Relaxed structures from a DFT study of AlCl adsorbed on Al-terminated Al3Ta(110)

They can include metastable forms and reference structures, such as a clean host or a free molecule. Learned potentials proposed many of the starting structures, and made any amorphous part.

A slab (Al67ClTa18), relaxed in rev-vdW-DF2 with the first 48 atoms held:
86
Lattice="10.8783 0 0 -2.7196 12.8247 0 0 0 25" pbc="T T F"
Al 1.36 2.138 6
Al 4.079 2.138 6
Al 6.799 2.138 6
Al 9.518 2.138 6
Al -1.36 6.412 6
Al 1.36 6.412 6
Al 4.079 6.412 6
Al 6.799 6.412 6
Al -1.36 10.687 6
Al 1.36 10.687 6
Al 4.079 10.687 6
Al 6.799 10.687 6
Al 0 0 7.36
Ta 2.72 0 7.36
Al 5.439 0 7.36
Ta 8.159 0 7.36
Ta 0 4.275 7.36
Al 2.72 4.275 7.36
Ta 5.439 4.275 7.36
Al 8.159 4.275 7.36
Al 0 8.55 7.36
Ta 2.72 8.55 7.36
Al 5.439 8.55 7.36
Ta 8.159 8.55 7.36
Al 1.36 2.138 8.72
Al 4.079 2.138 8.72
Al 6.799 2.138 8.72
Al 9.518 2.138 8.72
Al -1.36 6.412 8.72
Al 1.36 6.412 8.72
Al 4.079 6.412 8.72
Al 6.799 6.412 8.72
Al -1.36 10.687 8.72
Al 1.36 10.687 8.72
Al 4.079 10.687 8.72
Al 6.799 10.687 8.72
Ta 0 0 10.079
Al 2.72 0 10.079
Ta 5.439 0 10.079
Al 8.159 0 10.079
Al 0 4.275 10.079
Ta 2.72 4.275 10.079
Al 5.439 4.275 10.079
Ta 8.159 4.275 10.079
Ta 0 8.55 10.079
Al 2.72 8.55 10.079
Ta 5.439 8.55 10.079
Al 8.159 8.55 10.079
Al 1.361 2.146 11.413
Al 4.077 2.135 11.394
Al 6.803 2.126 11.392
Al 9.522 2.14 11.415
Al -1.359 6.416 11.416
Al 1.364 6.424 11.408
Al 6.793 6.399 11.421
Al -1.366 10.69 11.412
Al 1.35 10.693 11.409
Al 4.074 10.69 11.408
Al 6.8 10.691 11.408
Al 4.086 6.408 11.52
Ta 2.71 0.003 12.792
Ta 5.468 4.202 12.761
Ta 0.011 4.286 12.795
Ta 2.683 8.585 12.753
Ta 8.143 8.551 12.785
Ta 5.446 12.814 12.791
Al -0.001 0.004 13.009
Al 8.175 4.277 12.986
Al 2.74 4.35 13.023
Al -0.024 8.566 12.999
Al 5.423 8.574 12.956
Al 2.722 12.808 13.002
Al 4.068 2.094 14.008
Al 6.834 2.107 14.013
Al 1.362 2.152 14.048
Al 6.792 10.687 14.05
Al 9.529 2.136 14.056
Al 1.313 6.448 14.059
Al 6.728 6.444 14.074
Al 9.485 6.423 14.063
Al -1.371 10.693 14.053
Al 1.346 10.691 14.051
Al 4.062 10.687 14.051
Al 3.953 6.799 14.389
Al 4.907 4.648 15.29
Cl 4.857 3.737 17.222

A slab (Al67ClTa18), relaxed in rev-vdW-DF2 with the first 48 atoms held:
86
Lattice="10.8783 0 0 -2.7196 12.8247 0 0 0 25" pbc="T T F"
Al 1.36 2.138 6
Al 4.079 2.138 6
Al 6.799 2.138 6
Al 9.518 2.138 6
Al -1.36 6.412 6
Al 1.36 6.412 6
Al 4.079 6.412 6
Al 6.799 6.412 6
Al -1.36 10.687 6
Al 1.36 10.687 6
Al 4.079 10.687 6
Al 6.799 10.687 6
Al 0 0 7.36
Ta 2.72 0 7.36
Al 5.439 0 7.36
Ta 8.159 0 7.36
Ta 0 4.275 7.36
Al 2.72 4.275 7.36
Ta 5.439 4.275 7.36
Al 8.159 4.275 7.36
Al 0 8.55 7.36
Ta 2.72 8.55 7.36
Al 5.439 8.55 7.36
Ta 8.159 8.55 7.36
Al 1.36 2.138 8.72
Al 4.079 2.138 8.72
Al 6.799 2.138 8.72
Al 9.518 2.138 8.72
Al -1.36 6.412 8.72
Al 1.36 6.412 8.72
Al 4.079 6.412 8.72
Al 6.799 6.412 8.72
Al -1.36 10.687 8.72
Al 1.36 10.687 8.72
Al 4.079 10.687 8.72
Al 6.799 10.687 8.72
Ta 0 0 10.079
Al 2.72 0 10.079
Ta 5.439 0 10.079
Al 8.159 0 10.079
Al 0 4.275 10.079
Ta 2.72 4.275 10.079
Al 5.439 4.275 10.079
Ta 8.159 4.275 10.079
Ta 0 8.55 10.079
Al 2.72 8.55 10.079
Ta 5.439 8.55 10.079
Al 8.159 8.55 10.079
Al 4.079 2.134 11.417
Al 6.803 2.126 11.408
Al 1.355 2.152 11.42
Al 1.364 6.424 11.392
Al 4.083 6.41 11.415
Al 6.802 6.404 11.414
Al 9.516 6.415 11.393
Al -1.363 10.685 11.411
Al 1.354 10.689 11.413
Al 4.071 10.679 11.407
Al 6.792 10.68 11.406
Al 9.526 2.141 11.528
Ta 2.701 0.005 12.784
Ta 5.453 4.262 12.795
Ta 0.03 4.351 12.759
Ta 8.154 8.55 12.793
Ta 2.72 8.557 12.788
Ta 5.402 12.783 12.753
Al 8.181 4.197 13.026
Al 2.737 4.273 12.985
Al 5.436 8.54 13.007
Al 0.004 8.573 13.004
Al 2.693 12.81 12.995
Al 8.143 12.797 12.957
Al 1.397 6.444 14.01
Al 6.8 6.397 14.049
Al -1.37 6.459 14.006
Al 4.068 10.681 14.042
Al 6.784 10.678 14.047
Al 1.281 2.111 14.072
Al 4.043 2.128 14.063
Al 6.753 2.099 14.059
Al 4.092 6.409 14.058
Al -1.371 10.69 14.055
Al 1.344 10.69 14.058
Al 9.384 1.724 14.411
Al -0.558 3.892 15.282
Cl -0.611 4.821 17.207

A slab (Al67ClTa18), relaxed in rev-vdW-DF2 with the first 48 atoms held:
86
Lattice="10.8783 0 0 -2.7196 12.8247 0 0 0 25" pbc="T T F"
Al 1.36 2.138 6
Al 4.079 2.138 6
Al 6.799 2.138 6
Al 9.518 2.138 6
Al -1.36 6.412 6
Al 1.36 6.412 6
Al 4.079 6.412 6
Al 6.799 6.412 6
Al -1.36 10.687 6
Al 1.36 10.687 6
Al 4.079 10.687 6
Al 6.799 10.687 6
Al 0 0 7.36
Ta 2.72 0 7.36
Al 5.439 0 7.36
Ta 8.159 0 7.36
Ta 0 4.275 7.36
Al 2.72 4.275 7.36
Ta 5.439 4.275 7.36
Al 8.159 4.275 7.36
Al 0 8.55 7.36
Ta 2.72 8.55 7.36
Al 5.439 8.55 7.36
Ta 8.159 8.55 7.36
Al 1.36 2.138 8.72
Al 4.079 2.138 8.72
Al 6.799 2.138 8.72
Al 9.518 2.138 8.72
Al -1.36 6.412 8.72
Al 1.36 6.412 8.72
Al 4.079 6.412 8.72
Al 6.799 6.412 8.72
Al -1.36 10.687 8.72
Al 1.36 10.687 8.72
Al 4.079 10.687 8.72
Al 6.799 10.687 8.72
Ta 0 0 10.079
Al 2.72 0 10.079
Ta 5.439 0 10.079
Al 8.159 0 10.079
Al 0 4.275 10.079
Ta 2.72 4.275 10.079
Al 5.439 4.275 10.079
Ta 8.159 4.275 10.079
Ta 0 8.55 10.079
Al 2.72 8.55 10.079
Ta 5.439 8.55 10.079
Al 8.159 8.55 10.079
Al 1.358 2.138 11.412
Al 4.081 2.139 11.415
Al 6.798 2.136 11.417
Al 9.515 2.136 11.416
Al -1.354 6.415 11.423
Al 1.361 6.412 11.431
Al 4.071 6.407 11.432
Al 6.798 6.407 11.43
Al -1.359 10.685 11.416
Al 1.355 10.678 11.418
Al 4.076 10.687 11.42
Al 6.804 10.692 11.418
Ta 2.718 0.014 12.799
Ta -0.007 4.272 12.78
Ta 5.434 4.288 12.788
Ta 2.723 8.528 12.776
Al 5.44 8.547 12.757
Ta 8.159 8.557 12.792
Ta 5.439 12.818 12.789
Al 2.712 4.289 12.948
Al 0.001 0.01 13.005
Al 5.438 0.005 13.012
Al 8.155 4.273 13.004
Al 0.005 8.533 13.052
Al 6.795 2.144 14.06
Al 9.506 2.141 14.055
Al 1.353 2.154 14.053
Al 4.089 2.156 14.059
Al 6.783 6.405 14.118
Al 9.513 6.397 14.066
Al -1.339 10.691 14.054
Al 1.363 10.674 14.058
Al 4.087 10.668 14.095
Al 6.784 10.69 14.096
Al 1.329 6.399 14.157
Al 4.097 6.406 14.202
Al 5.504 8.573 15.42
Cl 2.606 6.012 16.117

A slab (Al67ClTa18), relaxed in rev-vdW-DF2 with the first 48 atoms held:
86
Lattice="10.8783 0 0 -2.7196 12.8247 0 0 0 25" pbc="T T F"
Al 1.36 2.138 6
Al 4.079 2.138 6
Al 6.799 2.138 6
Al 9.518 2.138 6
Al -1.36 6.412 6
Al 1.36 6.412 6
Al 4.079 6.412 6
Al 6.799 6.412 6
Al -1.36 10.687 6
Al 1.36 10.687 6
Al 4.079 10.687 6
Al 6.799 10.687 6
Al 0 0 7.36
Ta 2.72 0 7.36
Al 5.439 0 7.36
Ta 8.159 0 7.36
Ta 0 4.275 7.36
Al 2.72 4.275 7.36
Ta 5.439 4.275 7.36
Al 8.159 4.275 7.36
Al 0 8.55 7.36
Ta 2.72 8.55 7.36
Al 5.439 8.55 7.36
Ta 8.159 8.55 7.36
Al 1.36 2.138 8.72
Al 4.079 2.138 8.72
Al 6.799 2.138 8.72
Al 9.518 2.138 8.72
Al -1.36 6.412 8.72
Al 1.36 6.412 8.72
Al 4.079 6.412 8.72
Al 6.799 6.412 8.72
Al -1.36 10.687 8.72
Al 1.36 10.687 8.72
Al 4.079 10.687 8.72
Al 6.799 10.687 8.72
Ta 0 0 10.079
Al 2.72 0 10.079
Ta 5.439 0 10.079
Al 8.159 0 10.079
Al 0 4.275 10.079
Ta 2.72 4.275 10.079
Al 5.439 4.275 10.079
Ta 8.159 4.275 10.079
Ta 0 8.55 10.079
Al 2.72 8.55 10.079
Ta 5.439 8.55 10.079
Al 8.159 8.55 10.079
Al 1.36 2.137 11.412
Al 4.081 2.139 11.417
Al 6.799 2.138 11.42
Al 9.517 2.136 11.417
Al -1.358 6.415 11.418
Al 1.359 6.415 11.418
Al 4.078 6.413 11.43
Al 6.801 6.411 11.431
Al -1.358 10.684 11.418
Al 1.358 10.684 11.418
Al 4.077 10.688 11.43
Al 6.801 10.687 11.431
Ta 2.719 0.004 12.792
Ta 0.001 4.271 12.792
Ta 5.439 4.28 12.788
Ta 2.718 8.55 12.79
Al 5.441 8.55 12.759
Ta 8.162 8.55 12.788
Ta 5.439 12.82 12.788
Al 5.44 -0.001 13.012
Al 2.721 4.279 13.014
Al 8.158 4.277 13.013
Al 0.001 8.55 13.032
Al 8.157 12.82 13.016
Al 1.36 2.138 14.054
Al 4.086 2.142 14.059
Al 6.799 2.137 14.066
Al 9.512 2.133 14.059
Al -1.352 6.413 14.061
Al 1.35 6.412 14.06
Al 4.108 6.429 14.123
Al 6.77 6.432 14.124
Al -1.35 10.687 14.06
Al 1.351 10.687 14.061
Al 4.107 10.673 14.12
Al 6.769 10.666 14.126
Al 5.425 8.55 15.465
Cl 5.376 8.553 17.616

A slab (Al67ClTa18), relaxed in rev-vdW-DF2 with the first 48 atoms held:
86
Lattice="10.8783 0 0 -2.7196 12.8247 0 0 0 25" pbc="T T F"
Al 1.36 2.138 6
Al 4.079 2.138 6
Al 6.799 2.138 6
Al 9.518 2.138 6
Al -1.36 6.412 6
Al 1.36 6.412 6
Al 4.079 6.412 6
Al 6.799 6.412 6
Al -1.36 10.687 6
Al 1.36 10.687 6
Al 4.079 10.687 6
Al 6.799 10.687 6
Al 0 0 7.36
Ta 2.72 0 7.36
Al 5.439 0 7.36
Ta 8.159 0 7.36
Ta 0 4.275 7.36
Al 2.72 4.275 7.36
Ta 5.439 4.275 7.36
Al 8.159 4.275 7.36
Al 0 8.55 7.36
Ta 2.72 8.55 7.36
Al 5.439 8.55 7.36
Ta 8.159 8.55 7.36
Al 1.36 2.138 8.72
Al 4.079 2.138 8.72
Al 6.799 2.138 8.72
Al 9.518 2.138 8.72
Al -1.36 6.412 8.72
Al 1.36 6.412 8.72
Al 4.079 6.412 8.72
Al 6.799 6.412 8.72
Al -1.36 10.687 8.72
Al 1.36 10.687 8.72
Al 4.079 10.687 8.72
Al 6.799 10.687 8.72
Ta 0 0 10.079
Al 2.72 0 10.079
Ta 5.439 0 10.079
Al 8.159 0 10.079
Al 0 4.275 10.079
Ta 2.72 4.275 10.079
Al 5.439 4.275 10.079
Ta 8.159 4.275 10.079
Ta 0 8.55 10.079
Al 2.72 8.55 10.079
Ta 5.439 8.55 10.079
Al 8.159 8.55 10.079
Al 1.361 2.137 11.43
Al 4.08 2.135 11.418
Al 6.797 2.135 11.418
Al 9.516 2.139 11.432
Al -1.36 6.412 11.42
Al 1.358 6.411 11.417
Al 4.08 6.413 11.412
Al 6.801 6.414 11.417
Al -1.358 10.687 11.43
Al 1.361 10.69 11.417
Al 4.078 10.69 11.418
Al 6.797 10.687 11.432
Ta 2.72 0 12.792
Ta 8.154 0 12.787
Al 10.875 0 12.759
Ta 0 4.27 12.788
Ta 5.439 4.279 12.792
Ta 2.721 8.546 12.792
Ta 8.159 8.555 12.788
Al 5.438 0 13.031
Al 2.719 4.272 13.014
Al 8.16 4.271 13.014
Al 0 8.55 13.011
Al 5.442 8.556 13.017
Al 1.332 2.124 14.121
Al 4.09 2.138 14.06
Al 6.792 2.136 14.061
Al 9.548 2.115 14.126
Al -1.36 6.412 14.066
Al 1.354 6.408 14.059
Al 4.08 6.412 14.054
Al 6.806 6.417 14.059
Al -1.386 10.699 14.118
Al 1.369 10.687 14.061
Al 4.07 10.689 14.06
Al 6.83 10.712 14.128
Al 0.035 -0.001 15.465
Cl -2.579 12.823 17.614
